Relaxed surfaces of BaGa6K8Mg16F48 (Fm-3m)

Miller indices refer to the conventional cell with roughly a = 15.9 Å. A slab's termination, or an adsorbate's site, needn't be the most stable one. Unless it was free, the lattice is the bulk crystal's, which may come from another functional.

A (100) slab (2 Ba, 96 F, 12 Ga, 16 K and 32 Mg atoms), relaxed in r2SCAN with the first 78 atoms held:
158
Lattice="11.2774 0 0 0 11.2774 0 0 0 29.7824" pbc="T T F"
Mg 2.812 0 11.92
Mg 8.466 0 11.92
F 1.435 1.435 11.878
F 4.236 1.401 11.903
F 7.042 1.401 11.903
F 9.842 1.435 11.878
Mg 0 2.812 11.92
Mg 5.639 2.802 11.902
F 1.401 4.236 11.903
F 4.248 4.248 11.942
F 7.029 4.248 11.942
F 9.877 4.236 11.903
Mg 2.802 5.639 11.902
Mg 8.475 5.639 11.902
F 1.401 7.042 11.903
F 4.248 7.029 11.942
F 7.029 7.029 11.942
F 9.877 7.042 11.903
Mg 0 8.466 11.92
Mg 5.639 8.475 11.902
F 1.435 9.842 11.878
F 9.842 9.842 11.878
F 4.236 9.877 11.903
F 7.042 9.877 11.903
F 2.87 0 13.908
K 5.639 0 13.908
F 8.407 0 13.908
Ga 2.64 2.64 13.908
Ga 8.638 2.64 13.908
F 0 2.87 13.908
F 5.639 2.858 13.908
K 0 5.639 13.908
F 2.858 5.639 13.908
Ba 5.639 5.639 13.908
F 8.419 5.639 13.908
F 0 8.407 13.908
F 5.639 8.419 13.908
Ga 2.64 8.638 13.908
Ga 8.638 8.638 13.908
Mg 2.812 0 15.896
Mg 8.466 0 15.896
F 1.435 1.435 15.938
F 4.236 1.401 15.913
F 7.042 1.401 15.913
F 9.842 1.435 15.938
Mg 0 2.812 15.896
Mg 5.639 2.802 15.914
F 1.401 4.236 15.913
F 4.248 4.248 15.874
F 7.029 4.248 15.874
F 9.877 4.236 15.913
Mg 2.802 5.639 15.914
Mg 8.475 5.639 15.914
F 1.401 7.042 15.913
F 4.248 7.029 15.874
F 7.029 7.029 15.874
F 9.877 7.042 15.913
Mg 0 8.466 15.896
Mg 5.639 8.475 15.914
F 1.435 9.842 15.938
F 9.842 9.842 15.938
F 4.236 9.877 15.913
F 7.042 9.877 15.913
Ga 0 0 17.641
F 2.835 0 17.893
K 5.639 0 17.895
F 8.442 0 17.893
F 0 2.835 17.893
K 2.819 2.819 17.895
F 5.639 2.804 17.897
K 8.458 2.819 17.895
K 0 5.639 17.895
F 2.804 5.639 17.897
F 8.474 5.639 17.897
F 0 8.442 17.893
K 2.819 8.458 17.895
F 5.639 8.474 17.897
K 8.458 8.458 17.895
F 1.425 1.425 7.851
F 4.22 1.409 7.861
F 7.057 1.409 7.861
F 9.853 1.425 7.851
F 1.409 4.22 7.861
F 9.869 4.22 7.861
F 4.256 4.256 7.885
F 7.021 4.256 7.885
F 4.256 7.021 7.885
F 7.021 7.021 7.885
F 1.409 7.057 7.861
F 9.869 7.057 7.861
F 1.425 9.853 7.851
F 4.22 9.869 7.861
F 7.057 9.869 7.861
F 9.853 9.853 7.851
Mg 2.791 0 7.991
Mg 8.487 0 7.991
Mg 0 2.791 7.991
Mg 5.639 2.773 7.987
Mg 2.773 5.639 7.987
Mg 8.504 5.639 7.987
Mg 0 8.487 7.991
Mg 5.639 8.504 7.987
Ga 5.639 5.639 9.458
F 2.842 0 9.93
K 5.639 0 9.87
F 8.435 0 9.93
F 0 2.842 9.93
K 2.818 2.818 9.882
F 5.639 2.767 9.919
K 8.46 2.818 9.882
K 0 5.639 9.87
F 2.767 5.639 9.919
F 8.51 5.639 9.919
F 0 8.435 9.93
K 2.818 8.46 9.882
F 5.639 8.51 9.919
K 8.46 8.46 9.882
Ga 0 0 10.105
Ga 5.639 5.639 17.992
F 1.381 1.381 19.841
F 9.897 1.381 19.841
F 1.381 9.897 19.841
F 9.897 9.897 19.841
Mg 2.815 0 19.913
Mg 8.463 0 19.913
F 4.249 1.4 19.881
F 7.028 1.4 19.881
Mg 0 2.815 19.913
Mg 5.639 2.783 19.864
F 1.4 4.249 19.881
F 4.163 4.163 19.93
F 7.114 4.163 19.93
F 9.877 4.249 19.881
Mg 2.783 5.639 19.864
Mg 8.494 5.639 19.864
F 1.4 7.028 19.881
F 9.877 7.028 19.881
F 4.163 7.114 19.93
F 7.114 7.114 19.93
Mg 0 8.463 19.913
Mg 5.639 8.494 19.864
F 4.249 9.877 19.881
F 7.028 9.877 19.881
Ba 0 0 21.823
F 5.639 2.887 21.835
F 2.887 5.639 21.835
F 8.39 5.639 21.835
F 5.639 8.39 21.835
F 2.698 0 21.852
K 5.639 0 21.87
F 8.579 0 21.852
F 0 2.698 21.852
K 0 5.639 21.87
F 0 8.579 21.852
Ga 3.354 3.354 21.982
Ga 7.923 3.354 21.982
Ga 3.354 7.923 21.982
Ga 7.923 7.923 21.982

A (100) slab (2 Ba, 96 F, 12 Ga, 16 K and 32 Mg atoms), relaxed in r2SCAN with the first 75 atoms held:
158
Lattice="11.2774 0 0 0 11.2774 0 0 0 30.0453" pbc="T T F"
Ba 0 0 12.141
F 2.781 0 12.141
K 5.639 0 12.141
F 8.497 0 12.141
F 0 2.781 12.141
F 5.639 2.768 12.141
Ga 2.999 2.999 12.141
Ga 8.278 2.999 12.141
K 0 5.639 12.141
F 2.768 5.639 12.141
F 8.509 5.639 12.141
Ga 2.999 8.278 12.141
Ga 8.278 8.278 12.141
F 0 8.497 12.141
F 5.639 8.509 12.141
Mg 2.837 0 14.147
Mg 8.441 0 14.147
F 1.39 1.39 14.107
F 4.238 1.403 14.146
F 7.039 1.403 14.146
F 9.887 1.39 14.107
Mg 0 2.837 14.147
Mg 5.639 2.827 14.13
F 1.403 4.238 14.146
F 9.874 4.238 14.146
Mg 2.827 5.639 14.13
Mg 8.451 5.639 14.13
F 1.403 7.039 14.146
F 9.874 7.039 14.146
Mg 0 8.441 14.147
Mg 5.639 8.451 14.13
F 1.39 9.887 14.107
F 4.238 9.874 14.146
F 7.039 9.874 14.146
F 9.887 9.887 14.107
F 4.203 4.203 14.171
F 7.074 4.203 14.171
F 4.203 7.074 14.171
F 7.074 7.074 14.171
Ga 5.639 5.639 15.874
F 2.835 0 16.13
K 5.639 0 16.128
F 8.442 0 16.13
F 0 2.835 16.13
K 2.819 2.819 16.128
F 5.639 2.804 16.127
K 8.458 2.819 16.128
K 0 5.639 16.128
F 2.804 5.639 16.127
F 8.474 5.639 16.127
F 0 8.442 16.13
K 2.819 8.458 16.128
F 5.639 8.474 16.127
K 8.458 8.458 16.128
Ga 0 0 16.383
Mg 2.812 0 18.127
Mg 8.466 0 18.127
F 1.435 1.435 18.086
F 4.236 1.401 18.111
F 7.042 1.401 18.111
F 9.842 1.435 18.086
Mg 0 2.812 18.127
Mg 5.639 2.802 18.11
F 1.401 4.236 18.111
F 9.877 4.236 18.111
Mg 2.802 5.639 18.11
Mg 8.475 5.639 18.11
F 1.401 7.042 18.111
F 9.877 7.042 18.111
Mg 0 8.466 18.127
Mg 5.639 8.475 18.11
F 1.435 9.842 18.086
F 9.842 9.842 18.086
F 4.236 9.877 18.111
F 7.042 9.877 18.111
F 2.874 0 8.18
K 5.639 0 8.186
F 8.403 0 8.18
F 5.639 2.701 8.183
K 2.835 2.835 8.158
K 8.442 2.835 8.158
F 0 2.874 8.18
K 0 5.639 8.186
F 2.701 5.639 8.183
F 8.576 5.639 8.183
F 0 8.403 8.18
K 2.835 8.442 8.158
K 8.442 8.442 8.158
F 5.639 8.576 8.183
Ga 0 0 8.295
Ga 5.639 5.639 8.509
Mg 2.858 0 10.122
Mg 8.419 0 10.122
F 1.339 1.339 10.116
F 9.938 1.339 10.116
Mg 5.639 2.817 10.13
Mg 0 2.858 10.122
F 4.242 4.242 10.071
F 7.035 4.242 10.071
Mg 2.817 5.639 10.13
Mg 8.46 5.639 10.13
F 4.242 7.035 10.071
F 7.035 7.035 10.071
Mg 0 8.419 10.122
Mg 5.639 8.46 10.13
F 1.339 9.938 10.116
F 9.938 9.938 10.116
F 4.219 1.418 10.19
F 7.058 1.418 10.19
F 1.418 4.219 10.19
F 9.859 4.219 10.19
F 1.418 7.058 10.19
F 9.859 7.058 10.19
F 4.219 9.859 10.19
F 7.058 9.859 10.19
F 4.255 4.255 18.178
F 7.022 4.255 18.178
F 4.255 7.022 18.178
F 7.022 7.022 18.178
F 2.874 0 20.118
K 5.639 0 20.137
F 8.403 0 20.118
F 5.639 2.849 20.118
F 0 2.874 20.118
K 0 5.639 20.137
F 2.849 5.639 20.118
Ba 5.639 5.639 20.139
F 8.428 5.639 20.118
F 0 8.403 20.118
F 5.639 8.428 20.118
Ga 2.641 2.641 20.26
Ga 8.637 2.641 20.26
Ga 2.641 8.637 20.26
Ga 8.637 8.637 20.26
Mg 2.786 0 22.052
Mg 8.492 0 22.052
Mg 0 2.786 22.052
Mg 5.639 2.775 22.054
Mg 2.775 5.639 22.054
Mg 8.502 5.639 22.054
Mg 0 8.492 22.052
Mg 5.639 8.502 22.054
F 4.226 1.401 22.187
F 7.052 1.401 22.187
F 1.459 1.459 22.211
F 9.819 1.459 22.211
F 1.401 4.226 22.187
F 9.876 4.226 22.187
F 4.261 4.261 22.155
F 7.016 4.261 22.155
F 4.261 7.016 22.155
F 7.016 7.016 22.155
F 1.401 7.052 22.187
F 9.876 7.052 22.187
F 1.459 9.819 22.211
F 9.819 9.819 22.211
F 4.226 9.876 22.187
F 7.052 9.876 22.187
